Relaxed structures: I41md NbAs(101) on P-3m1 Pd3P2S8(0001)

4 cells of NbAs(101) on 2 of Pd3P2S8(0001), with [010] along [11-20]; the film is strained by −0.6% and −2.7% in the plane and +1.4% along its normal. The learned potential PET-MAD placed the film on the substrate, for up to three pairs of terminations. DFT then relaxed up to 6 Å on each side of the interface, with the rest of the substrate held and the rest of the film rigid, and the same atoms of each slab alone.

The interface (32 As, 32 Nb, 12 P, 18 Pd and 48 S atoms), relaxed in r2SCAN+rVV10:
142
Lattice="6.8632 0 0 0 11.8874 0 0 0 50.4" pbc="T T F"
S 3.428 1.979 7.297
S 6.86 7.923 7.297
P 3.432 1.985 9.195
P 0 7.929 9.195
S 1.843 1.07 10.263
S 5.018 1.069 10.265
S 3.434 3.817 10.263
S 1.586 7.013 10.265
S 5.274 7.013 10.263
S 0.002 9.76 10.263
Pd 3.429 0 11.618
Pd 1.711 2.977 11.616
Pd 5.149 2.975 11.621
Pd 6.86 5.944 11.618
Pd 1.717 8.919 11.621
Pd 5.143 8.921 11.616
S 0.001 2.13 12.97
S 1.585 4.881 12.97
S 5.276 4.881 12.974
S 3.433 8.074 12.97
S 1.844 10.824 12.974
S 5.016 10.825 12.97
P 0 3.962 14.033
P 3.432 9.906 14.033
S 3.432 1.981 14.556
S 0 7.925 14.556
S 0 3.962 15.938
S 3.432 9.906 15.938
P 3.432 1.981 16.462
P 0 7.925 16.462
S 1.845 1.065 17.516
S 5.018 1.065 17.516
S 3.432 3.813 17.516
S 1.586 7.009 17.516
S 5.277 7.009 17.516
S 0 9.756 17.516
Pd 3.432 0 18.878
Pd 1.716 2.972 18.878
Pd 5.147 2.972 18.878
Pd 0 5.944 18.878
Pd 1.716 8.915 18.878
Pd 5.147 8.915 18.878
S 0 2.131 20.239
S 1.586 4.878 20.239
S 5.277 4.878 20.239
S 3.432 8.075 20.239
S 1.845 10.822 20.239
S 5.018 10.822 20.239
P 0 3.962 21.293
P 3.432 9.906 21.293
S 3.432 1.981 21.817
S 0 7.925 21.817
S 0 3.962 23.199
S 3.432 9.906 23.199
P 3.432 1.981 23.723
P 0 7.925 23.723
S 1.891 1.015 24.786
S 5.074 1.103 24.763
S 3.449 3.807 24.793
S 1.541 6.958 24.786
S 5.221 7.047 24.763
S 6.846 9.751 24.793
Pd 3.515 0.008 26.134
Pd 1.719 2.953 26.114
Pd 6.78 5.952 26.134
Pd 1.713 8.897 26.114
Pd 5.157 2.967 26.193
Pd 5.138 8.911 26.192
S 1.559 4.901 27.352
S 1.873 10.845 27.352
S 0.03 2.164 27.555
S 5.265 4.827 27.611
S 3.402 8.108 27.555
S 5.03 10.771 27.61
P 0.097 4.016 28.652
P 3.336 9.96 28.651
S 2.653 3.125 29.813
S 0.782 9.068 29.813
As 4.326 0.434 30.406
As 5.973 6.378 30.405
As 0.855 0.464 30.491
As 2.581 6.407 30.491
Nb 0.847 4.516 31.004
Nb 4.211 4.535 31.05
Nb 2.588 10.46 31.004
Nb 6.088 10.48 31.05
Nb 2.592 1.796 31.86
Nb 6.008 1.752 31.862
Nb 0.843 7.74 31.86
Nb 4.29 7.696 31.862
As 5.997 4.111 32.928
As 4.302 10.055 32.928
As 2.555 4.135 32.989
As 0.88 10.079 32.989
As 0.869 1.388 33.8
As 4.289 1.379 33.787
As 2.567 7.332 33.8
As 6.01 7.323 33.787
Nb 0.849 5.479 34.396
Nb 4.292 5.488 34.374
Nb 2.586 11.423 34.396
Nb 6.007 11.432 34.374
Nb 2.581 2.746 35.2
Nb 6.007 2.753 35.178
Nb 0.854 8.69 35.2
Nb 4.292 8.697 35.178
As 2.575 5.085 36.322
As 6.007 5.085 36.322
As 0.86 11.029 36.322
As 4.291 11.029 36.322
As 0.86 2.345 37.128
As 4.292 2.345 37.128
As 2.576 8.289 37.128
As 6.008 8.289 37.128
Nb 2.575 0.494 37.739
Nb 6.007 0.494 37.739
Nb 0.86 6.438 37.739
Nb 4.291 6.438 37.739
Nb 2.576 3.713 38.553
Nb 6.008 3.713 38.553
Nb 0.861 9.656 38.553
Nb 4.292 9.656 38.553
As 0.856 0.125 39.654
As 4.288 0.125 39.654
As 2.572 6.068 39.654
As 6.003 6.068 39.654
As 0.862 3.34 40.541
As 4.293 3.34 40.541
As 2.577 9.284 40.541
As 6.009 9.284 40.541
Nb 2.573 1.438 41.131
Nb 6.005 1.438 41.131
Nb 0.858 7.381 41.131
Nb 4.289 7.381 41.131
Nb 2.579 4.821 41.824
Nb 6.011 4.821 41.824
Nb 0.864 10.765 41.824
Nb 4.295 10.765 41.824
As 0.838 1.023 43.112
As 4.269 1.023 43.112
As 2.553 6.967 43.112
As 5.985 6.967 43.112

The strained slab of I41md NbAs(101) alone (32 As and 32 Nb atoms), relaxed in r2SCAN+rVV10:
64
Lattice="6.8632 0 0 0 11.8874 0 0 0 25.92" pbc="T T F"
As 0.861 0.438 6.643
As 4.293 0.438 6.644
As 2.577 6.381 6.644
As 6.009 6.381 6.644
Nb 0.861 4.556 7.292
Nb 4.293 4.556 7.292
Nb 2.576 10.5 7.293
Nb 6.009 10.5 7.293
Nb 2.577 1.796 8.028
Nb 6.008 1.796 8.028
Nb 0.861 7.74 8.027
Nb 4.293 7.739 8.027
As 2.577 4.131 9.141
As 6.008 4.131 9.142
As 0.861 10.075 9.142
As 4.293 10.075 9.141
As 0.861 1.411 9.967
As 4.293 1.411 9.967
As 2.577 7.355 9.967
As 6.009 7.355 9.966
Nb 0.861 5.505 10.552
Nb 4.293 5.505 10.552
Nb 2.577 11.449 10.552
Nb 6.008 11.449 10.552
Nb 2.577 2.776 11.368
Nb 6.009 2.776 11.368
Nb 0.861 8.72 11.368
Nb 4.293 8.72 11.368
As 2.577 5.112 12.5
As 6.008 5.112 12.5
As 0.861 11.056 12.5
As 4.292 11.056 12.5
As 0.862 2.372 13.306
As 4.293 2.372 13.306
As 2.577 8.316 13.306
As 6.009 8.316 13.306
Nb 2.577 0.521 13.917
Nb 6.008 0.521 13.917
Nb 0.861 6.465 13.917
Nb 4.293 6.465 13.917
Nb 2.578 3.74 14.731
Nb 6.009 3.74 14.731
Nb 0.862 9.684 14.731
Nb 4.293 9.684 14.731
As 0.857 0.152 15.833
As 4.289 0.152 15.833
As 2.573 6.095 15.833
As 6.005 6.095 15.833
As 0.863 3.367 16.719
As 4.294 3.367 16.719
As 2.579 9.311 16.719
As 6.01 9.311 16.719
Nb 2.575 1.465 17.309
Nb 6.006 1.465 17.309
Nb 0.859 7.408 17.309
Nb 4.29 7.408 17.309
Nb 2.581 4.848 18.003
Nb 6.012 4.848 18.003
Nb 0.865 10.792 18.003
Nb 4.296 10.792 18.003
As 0.839 1.05 19.29
As 4.271 1.05 19.29
As 2.555 6.994 19.29
As 5.986 6.994 19.29
